Relaxed structures from a DFT study of randomly placed Si atoms on Co sites in CoSi (P213); 6.2 per 100 lattice sites, or 12% of the Co sites

They can include metastable forms, forms that only their symmetry keeps from distorting, and reference structures, such as a clean host or a free molecule. Many lattices were held, and may come from another functional. Learned potentials proposed many of the starting structures, and made any amorphous part.

A periodic cell (84 Co and 108 Si atoms), relaxed in PBEsol with the lattice free:
192
Lattice="-0.0189 -8.9625 -9.0336 0.0589 -8.8136 8.8842 -13.226 0.0311 -0.0581" pbc="T T T"
Co -8.122 -8.336 -8.389
Si -10.289 -8.275 -7.534
Si -5.921 -8.258 -7.523
Si -1.462 -8.258 -7.544
Co -5.018 -10.51 -7.374
Co -11.674 -9.588 -6.213
Si -8.1 -7.468 -6.165
Si -12.357 -7.362 -6.178
Si -3.8 -7.358 -6.18
Co -7.18 -9.734 -6.14
Co -2.737 -9.434 -6.099
Si -5.915 -11.76 -5.474
Co -10.391 -11.813 -5.303
Si -0.588 -9.769 -5.263
Si -9.516 -9.631 -5.32
Si -4.985 -9.414 -5.276
Co -5.958 -7.348 -5.29
Si -9.384 -5.374 -5.266
Co -1.564 -11.818 -5.249
Co -10.339 -7.415 -5.225
Si -1.519 -7.429 -5.125
Co -4.118 -12.633 -4.099
Si -11.788 -10.523 -4.121
Co -12.655 -12.77 -3.993
Co -8.182 -8.254 -3.951
Co -12.737 -8.072 -4.007
Si -7.274 -6.002 -3.97
Co -8.224 -12.599 -3.933
Si -7.394 -10.378 -3.924
Si -2.873 -10.442 -3.911
Co -3.492 -8.13 -3.917
Si -11.515 -5.947 -3.897
Si -2.982 -5.877 -3.906
Co -12.459 -3.771 -3.865
Si -1.636 -12.852 -3.271
Co -5.048 -10.325 -3.165
Si -6.078 -3.922 -3.154
Si -10.407 -12.661 -3.097
Si -5.893 -8.173 -3.097
Co -9.472 -14.86 -3.009
Si -5.138 -14.458 -2.952
Si -6.162 -12.278 -2.997
Co -9.655 -10.406 -2.995
Si -10.319 -8.14 -3.016
Co -5.075 -6.039 -2.986
Si -0.571 -5.99 -2.859
Co -9.284 -5.946 -2.856
Si -1.534 -3.593 -2.948
Co -0.755 -15.063 -2.77
Co -0.624 -10.656 -2.776
Si -1.462 -8.437 -2.811
Si -10.314 -3.77 -2.793
Co -3.057 -14.05 -1.915
Si -11.738 -9.856 -1.875
Co -7.143 -13.966 -1.772
Si -4.007 -11.857 -1.815
Co -7.174 -9.604 -1.778
Si -8.078 -16.237 -1.67
Co -11.656 -14.08 -1.703
Si -12.637 -12.127 -1.696
Si -8.233 -11.82 -1.668
Si -8.107 -7.559 -1.728
Si -3.622 -7.381 -1.682
Co -11.796 -5.184 -1.701
Co -2.625 -5.156 -1.744
Si -8.142 -2.78 -1.679
Co -2.864 -9.798 -1.622
Si -12.51 -2.897 -1.582
Si -12.312 -7.479 -1.544
Si -7.243 -5.221 -1.48
Si -3.627 -2.923 -1.542
Si -1.769 -16.302 -1.027
Si -1.827 -11.954 -0.991
Co -5.96 -3.031 -1.022
Si -9.469 -14.05 -0.864
Co -10.523 -11.696 -0.894
Co -10.285 -16.212 -0.796
Co -5.94 -16.234 -0.821
Co -5.984 -11.779 -0.754
Si -9.343 -9.654 -0.809
Si -5.086 -9.577 -0.821
Co -1.412 -7.306 -0.804
Co -6.051 -7.169 -0.755
Si -4.813 -5.168 -0.812
Si -9.634 -5.1 -0.676
Co -1.522 -2.879 -0.658
Co -10.333 -2.839 -0.706
Si -0.594 -0.786 -0.668
Si -9.45 -0.668 -0.725
Si -0.595 -14.148 -0.625
Si -5.113 -13.97 -0.624
Si -0.762 -9.548 -0.637
Co -10.13 -7.386 -0.624
Si -0.647 -5.083 -0.572
Si -5.062 -0.71 -0.535
Co -3.545 -16.981 0.417
Co -8.117 -12.742 0.437
Co -8.081 -3.801 0.446
Co -12.519 -17.062 0.48
Co -3.564 -12.604 0.492
Si -7.294 -10.451 0.46
Co -3.694 -8.222 0.463
Si -7.257 -14.89 0.554
Si -11.625 -14.838 0.566
Co -12.498 -12.649 0.59
Si -11.768 -10.425 0.637
Co -12.528 -8.171 0.635
Si -2.801 -5.979 0.615
Si -11.709 -5.929 0.616
Co -12.515 -3.729 0.604
Co -3.695 -3.729 0.606
Si -7.223 -1.558 0.622
Si -2.784 -14.776 0.652
Si -2.867 -10.368 0.67
Si -11.664 -1.488 0.657
Si -2.837 -1.464 0.679
Si -8.312 -8.023 0.772
Si -7.177 -5.886 0.878
Si -5.87 -3.765 1.243
Si -10.234 -12.66 1.255
Co -9.41 -14.909 1.413
Co -5.035 -14.846 1.427
Si -5.857 -12.616 1.405
Co -5.059 -10.445 1.427
Si -5.803 -8.171 1.382
Co -4.957 -6.006 1.429
Si -1.449 -12.573 1.514
Co -0.658 -10.393 1.495
Si -1.499 -8.142 1.476
Co -0.636 -5.991 1.544
Co -9.413 -5.941 1.54
Si -10.303 -3.693 1.463
Si -1.474 -3.741 1.512
Co -9.421 -1.532 1.49
Co -0.541 -14.905 1.645
Si -10.532 -7.959 1.632
Co -0.633 -1.551 1.561
Si -9.524 -10.168 1.652
Si -7.993 -11.806 2.618
Co -7.433 -9.43 2.558
Co -7.185 -13.969 2.735
Co -2.805 -13.941 2.802
Co -11.505 -13.81 2.816
Si -12.584 -11.726 2.775
Si -3.695 -11.733 2.837
Co -2.823 -9.507 2.81
Si -3.689 -7.361 2.825
Co -11.657 -5.043 2.802
Si -12.525 -2.913 2.824
Si -3.532 -2.854 2.791
Co -11.577 -9.633 2.905
Si -12.541 -7.274 2.896
Co -2.814 -5.116 2.873
Co -7.14 -4.834 2.931
Si -8.247 -2.86 2.851
Si -8.163 -7.151 3.049
Si -5.12 -9.486 3.467
Si -5.03 -13.947 3.606
Co -5.973 -7.326 3.622
Si -4.995 -5.25 3.579
Si -0.596 -13.841 3.674
Si -10.341 -11.847 3.733
Co -1.488 -11.725 3.722
Co -5.957 -11.614 3.746
Si -0.621 -9.546 3.701
Co -1.517 -7.323 3.693
Si -0.661 -5.15 3.707
Co -10.382 -7.162 3.805
Si -9.53 -5.017 3.753
Si -9.52 -9.278 3.894
Co -8.332 -12.509 4.837
Si -7.434 -10.268 4.886
Co -3.827 -8.413 5.011
Co -12.55 -8.135 5.05
Co -3.785 -12.494 5.08
Si -2.759 -10.392 5.052
Si -2.85 -6.101 5.053
Si -11.738 -5.906 5.132
Si -7.362 -5.823 5.064
Si -11.682 -10.281 5.166
Co -8.077 -8.029 5.161
Si -1.518 -8.255 5.756
Si -5.115 -10.415 5.897
Co -9.454 -10.307 5.95
Si -5.924 -7.957 5.877
Co -0.589 -10.362 6.025
Si -10.291 -8.046 5.999
Si -3.941 -7.374 7.129
Co -7.007 -9.53 7.186
Co -11.591 -9.454 7.307
Co -2.797 -9.418 7.303
Si -12.378 -7.31 7.326

A periodic cell (84 Co and 108 Si atoms), relaxed in PBEsol with the lattice free:
192
Lattice="4.4119 -8.924 4.5163 13.306 4.5284 0.064 0.1034 4.4137 13.3493" pbc="T T T"
Co 5.179 0.712 0.694
Si 10.418 2.959 0.833
Si 7.384 0.786 1.486
Si 3.138 0.77 1.643
Co 8.218 2.955 1.592
Co 3.918 -1.502 1.713
Si 11.758 0.691 1.721
Co 12.597 2.985 1.708
Co 1.527 -0.494 2.707
Si 9.329 -3.019 2.804
Si 9.595 1.517 2.846
Co 10.476 -0.931 2.94
Si 6.023 -0.718 2.94
Si 5.222 1.714 2.868
Si 5.053 -3.073 2.978
Si 14.762 -0.598 2.964
Si 13.952 1.779 3.047
Co 10.386 3.887 3.006
Si 11.609 -3.002 3.648
Si 8.19 -5.149 3.792
Co 2.86 -2.936 3.812
Co 7.217 -2.823 3.81
Si 3.558 -0.688 3.829
Co 7.459 1.322 3.814
Co 2.979 1.633 3.826
Si 12.59 3.899 3.841
Si 3.865 -5.175 3.892
Co 16.167 -2.78 3.912
Si 8.378 -0.802 3.861
Si 8.298 3.545 3.881
Si 12.421 -0.525 3.995
Co 11.589 1.689 3.981
Co 5.151 0.55 4.872
Co 9.658 -3.767 5.034
Co 14.039 0.687 5.046
Si 6.041 2.813 4.99
Co 0.71 0.648 5.108
Si 5.239 -8.136 5.196
Si 10.462 -5.95 5.157
Si 6.089 -5.805 5.208
Co 5.111 -3.772 5.205
Co 13.925 -3.692 5.243
Si 10.39 -1.562 5.249
Si 1.511 -1.543 5.169
Si 5.957 -1.625 5.312
Si 14.86 -1.506 5.335
Si 9.597 0.961 5.266
Si 10.385 3.362 5.266
Co 3.905 -6.197 6.016
Co 8.293 -5.931 6.027
Si 2.947 -3.755 6.005
Si 7.389 -3.758 6.024
Co 3.779 -1.577 6.006
Si 7.163 0.571 6.04
Si 2.933 0.687 5.963
Co 8.188 2.599 6.034
Si 11.823 5.371 5.98
Si 11.797 -3.68 6.054
Si 16.113 -3.725 6.133
Co 8.179 -1.564 6.059
Co 12.62 -1.435 6.12
Si 11.937 0.925 6.116
Co 3.995 2.84 6.093
Co 12.595 3.129 6.145
Co 10.341 -0.431 7.19
Co 1.606 -0.693 7.338
Co 6.044 -5.104 7.417
Si 9.472 -2.91 7.37
Si 14.048 -2.75 7.413
Co 14.915 -0.502 7.376
Si 5.039 1.252 7.383
Si 0.75 1.532 7.364
Si 14.043 1.652 7.414
Si 5.878 3.533 7.399
Co 10.531 -4.983 7.453
Si 5.144 -2.946 7.451
Co 5.992 -0.774 7.464
Si 5.17 -7.271 7.599
Si 9.453 1.61 7.655
Si 10.669 3.903 7.673
Si 3.74 -0.727 8.143
Si 12.546 -0.372 8.106
Si 3.809 -5.116 8.192
Si 8.165 -0.663 8.246
Co 2.897 1.49 8.239
Si 8.239 -5.123 8.287
Co 7.385 -2.941 8.291
Co 16.214 -2.777 8.306
Co 7.153 1.626 8.275
Co 11.72 1.897 8.309
Si 3.645 3.735 8.267
Si 8.271 3.71 8.341
Co 11.796 6.038 8.318
Co 2.909 -2.867 8.369
Si 12.905 3.934 8.416
Si 11.72 -3.165 8.519
Si 10.331 -1.488 9.428
Co 5.14 -3.773 9.623
Co 13.789 -3.325 9.611
Si 15.013 -1.357 9.593
Co 13.954 0.691 9.636
Si 1.734 2.968 9.569
Si 14.785 2.985 9.634
Si 6.048 -5.974 9.663
Co 9.704 -3.857 9.677
Si 6.127 -1.625 9.664
Co 5.008 0.436 9.686
Co 9.574 0.641 9.66
Co 9.648 5.223 9.693
Si 5.939 2.735 9.805
Co 13.913 5.509 9.824
Si 10.418 2.914 9.896
Si 12.673 -1.362 10.275
Si 7.303 4.853 10.42
Si 7.453 -3.805 10.497
Co 8.298 -1.6 10.5
Co 17.174 -1.493 10.527
Si 7.353 0.602 10.498
Si 16.251 0.652 10.502
Si 2.848 0.877 10.5
Si 11.783 0.933 10.492
Co 8.228 2.785 10.524
Si 12.81 7.508 10.536
Si 3.798 -1.502 10.577
Co 3.811 2.932 10.554
Co 12.753 2.979 10.606
Si 11.805 5.09 10.603
Si 11.928 -4.054 10.805
Co 10.766 -0.798 11.649
Co 6.044 -5.142 11.814
Si 9.694 -2.89 11.813
Co 5.919 -0.756 11.831
Co 15.074 3.826 11.782
Si 5.253 -3.011 11.892
Si 14.033 -2.817 11.93
Co 14.864 -0.643 11.877
Si 5.143 1.463 11.886
Si 9.606 1.464 11.889
Si 14.076 1.568 11.866
Co 6.007 3.739 11.858
Co 1.507 3.84 11.973
Co 10.488 3.755 11.961
Si 9.757 5.956 11.953
Si 14.07 5.973 12.085
Si 17.091 -0.584 12.613
Co 16.317 1.653 12.603
Co 7.448 6.017 12.559
Si 8.204 -0.745 12.66
Si 12.735 -0.658 12.712
Co 7.371 1.459 12.707
Co 11.821 1.587 12.722
Si 8.234 3.707 12.71
Si 3.805 3.781 12.739
Co 7.367 -2.896 12.769
Co 2.941 1.58 12.772
Si 12.696 3.761 12.822
Co 11.855 -2.929 12.931
Si 3.783 -0.654 12.887
Co 11.86 5.985 12.877
Si 12.69 8.218 12.91
Co 9.577 -3.952 13.893
Si 10.265 -1.628 13.961
Co 9.583 0.554 13.999
Si 6.033 2.852 13.951
Si 14.898 2.915 13.964
Co 5.052 -3.956 14.104
Si 6.016 -1.587 14.1
Si 14.87 -1.493 14.122
Co 5.185 0.635 14.087
Co 14.094 0.718 14.077
Si 1.603 2.779 14.112
Si 10.436 2.83 14.103
Co 9.649 5.042 14.1
Co 14.049 5.059 14.287
Si 11.874 0.666 14.713
Si 7.389 0.632 14.885
Si 3.029 0.783 14.933
Si 7.387 -3.796 14.98
Si 12.516 -1.864 14.955
Co 8.287 -1.662 15.017
Si 16.219 0.918 14.962
Co 8.11 2.913 14.982
Co 3.659 -1.47 15.053
Co 12.862 2.827 15.234
Si 5.162 -2.892 16.162
Co 10.785 -0.67 16.159
Si 9.636 -2.978 16.324
Co 6.11 -0.734 16.259
Co 15.168 -0.733 16.283
Si 14.134 1.326 16.365
Co 7.276 -2.943 17.278
Si 12.91 -0.849 17.261

A periodic cell (84 Co and 108 Si atoms), relaxed in PBEsol with the lattice free:
192
Lattice="0.0108 -9.1199 -8.9273 -0.0525 -8.9469 8.7555 -13.2428 -4.548 0.0042" pbc="T T T"
Co -12.507 -13.133 -8.353
Si -3.064 -10.798 -8.2
Si -1.585 -8.617 -7.508
Si -10.32 -13.056 -7.443
Co -5.271 -10.661 -7.327
Si -12.573 -12.498 -6.181
Si -7.312 -10.105 -6.172
Co -11.66 -14.515 -6.126
Si -8.25 -12.387 -6.089
Co -2.9 -9.81 -6.13
Si -3.693 -7.549 -6.064
Co -7.234 -14.562 -5.993
Si -3.814 -12.052 -6.047
Si -0.692 -9.915 -5.291
Co -1.441 -7.547 -5.306
Si -9.53 -14.469 -5.182
Si -5.134 -14.15 -5.158
Co -1.596 -12.003 -5.239
Co -10.534 -11.946 -5.185
Co -6.094 -11.887 -5.196
Si -5.011 -9.757 -5.163
Si -9.574 -9.711 -5.148
Co -5.917 -7.492 -5.101
Co -12.582 -17.481 -3.908
Si -11.696 -15.295 -3.906
Si -2.929 -15.001 -3.871
Co -8.196 -12.973 -3.917
Co -3.803 -12.833 -3.861
Si -2.889 -10.62 -3.846
Co -12.538 -8.367 -3.777
Co -8.169 -8.444 -3.805
Co -3.731 -8.408 -3.846
Si -2.853 -6.241 -3.843
Si -7.345 -15.117 -3.705
Si -12.634 -12.906 -3.737
Si -7.35 -10.642 -3.713
Si -11.625 -10.491 -3.692
Si -1.5 -12.932 -3.204
Si -10.327 -17.477 -3.051
Co -0.683 -15.176 -2.992
Si -10.201 -12.856 -2.951
Si -5.985 -12.782 -3.007
Co -5.109 -10.62 -2.995
Co -0.633 -10.561 -2.956
Si -5.941 -8.384 -2.994
Co -0.548 -6.376 -3.028
Si -1.437 -4.009 -2.971
Si -6.035 -17.287 -2.867
Co -9.511 -15.224 -2.914
Co -9.482 -10.636 -2.918
Si -10.312 -8.361 -2.94
Si -1.685 -8.39 -2.923
Co -5.025 -6.235 -2.928
Co -5.134 -15.009 -2.783
Si -12.365 -16.468 -1.773
Co -11.715 -14.12 -1.838
Co -11.669 -18.799 -1.689
Si -8.225 -16.681 -1.662
Si -3.52 -16.194 -1.728
Si -12.329 -7.51 -1.66
Co -2.778 -5.389 -1.657
Co -7.277 -14.088 -1.625
Co -2.778 -13.928 -1.591
Si -8.142 -11.962 -1.574
Si -3.875 -11.905 -1.64
Co -2.789 -9.875 -1.553
Co -11.689 -9.736 -1.556
Co -7.288 -9.723 -1.608
Si -8.128 -7.532 -1.577
Si -3.712 -7.545 -1.567
Co -7.251 -5.295 -1.595
Si -3.584 -3.292 -1.493
Si -12.541 -11.933 -1.416
Si -1.521 -11.922 -0.969
Si -9.507 -18.931 -0.912
Si -0.537 -14.258 -0.854
Si -5.083 -9.662 -0.901
Co -5.839 -3.072 -0.854
Si -5.933 -16.103 -0.751
Si -9.556 -14.265 -0.783
Si -5.067 -13.892 -0.753
Si -0.612 -9.553 -0.772
Co -5.958 -7.477 -0.769
Si -0.688 -5.361 -0.758
Co -10.348 -16.573 -0.681
Co -10.38 -11.976 -0.72
Si -9.538 -9.761 -0.734
Co -10.335 -7.503 -0.684
Co -1.589 -7.467 -0.67
Si -9.49 -5.327 -0.735
Si -5.074 -5.33 -0.743
Si -1.336 -2.785 -0.731
Si -5.534 -18.605 -0.594
Co -1.511 -16.313 -0.621
Co -5.945 -11.774 -0.524
Si -7.394 -19.937 0.249
Si -11.672 -19.836 0.362
Co -3.94 -17.211 0.37
Co -12.895 -17.044 0.36
Si -11.745 -14.995 0.537
Si -3.114 -14.97 0.491
Co -12.772 -8.378 0.486
Si -7.426 -14.851 0.611
Co -12.594 -12.825 0.649
Co -8.239 -12.779 0.58
Si -7.473 -10.546 0.605
Co -3.823 -8.472 0.63
Co -8.197 -8.389 0.601
Si -11.737 -6.178 0.588
Si -7.31 -6.143 0.642
Co -8.168 -4.009 0.638
Si -8.403 -17.304 0.708
Co -3.724 -12.608 0.665
Si -11.746 -10.585 0.663
Si -2.745 -10.479 0.683
Si -2.916 -6.072 0.658
Co -3.852 -3.94 0.706
Si -5.991 -8.245 1.318
Co -0.766 -1.687 1.342
Co -9.292 -19.583 1.422
Co -9.511 -15.226 1.428
Co -5.203 -15.143 1.355
Si -10.4 -8.362 1.448
Si -10.744 -17.319 1.509
Si -0.877 -15.201 1.467
Si -5.985 -12.916 1.482
Si -10.37 -12.798 1.455
Si -1.553 -12.627 1.52
Co -9.523 -10.599 1.543
Si -5.08 -10.573 1.544
Co -0.649 -10.415 1.516
Si -1.541 -8.264 1.534
Co -9.508 -6.178 1.505
Co -0.694 -6.085 1.538
Si -6.002 -3.872 1.54
Si -6.036 -17.303 1.552
Co -5.097 -6.162 1.632
Si -1.611 -3.871 1.563
Si -11.866 -19.149 2.539
Co -2.795 -14.26 2.652
Si -12.587 -16.334 2.815
Co -7.331 -14.19 2.796
Co -11.696 -14.12 2.771
Si -8.163 -11.992 2.798
Co -11.743 -9.686 2.778
Co -6.997 -9.621 2.799
Si -8.308 -7.578 2.803
Si -12.619 -7.545 2.804
Si -3.632 -7.443 2.812
Si -12.581 -11.962 2.873
Si -3.668 -12.034 2.946
Co -2.959 -9.723 2.896
Co -2.948 -5.158 2.86
Si -8.182 -16.351 2.96
Si -5.103 -14.291 3.598
Si -9.561 -14.219 3.629
Co -5.935 -11.95 3.628
Co -10.437 -16.403 3.672
Si -0.71 -14.191 3.7
Co -1.485 -11.953 3.694
Co -10.404 -11.934 3.689
Si -9.571 -9.74 3.68
Si -0.723 -9.657 3.714
Co -10.409 -7.541 3.711
Si -6.02 -7.496 3.667
Si -0.72 -5.194 3.68
Co -1.599 -7.391 3.765
Si -4.953 -9.845 3.998
Co -8.185 -12.893 4.932
Si -7.442 -10.65 4.9
Si -7.33 -15.09 5.013
Si -11.738 -15.015 4.986
Co -3.718 -13.039 4.955
Co -12.635 -12.835 5.011
Si -11.766 -10.568 5.034
Co -8.087 -8.345 4.998
Co -4.042 -7.941 5.03
Si -2.854 -10.755 5.154
Si -5.934 -13 5.762
Si -10.361 -12.843 5.81
Co -9.541 -10.645 5.839
Co -9.503 -15.123 5.859
Si -1.585 -8.266 5.868
Co -0.663 -10.614 5.961
Si -5.217 -10.595 6.234
Co -7.351 -9.913 7.04
Co -11.679 -14.185 7.13
Si -8.18 -12.118 7.13
Si -12.518 -11.962 7.199
Si -3.302 -9.47 7.344
Si -0.697 -9.444 7.935
Co -10.342 -12.019 8.064
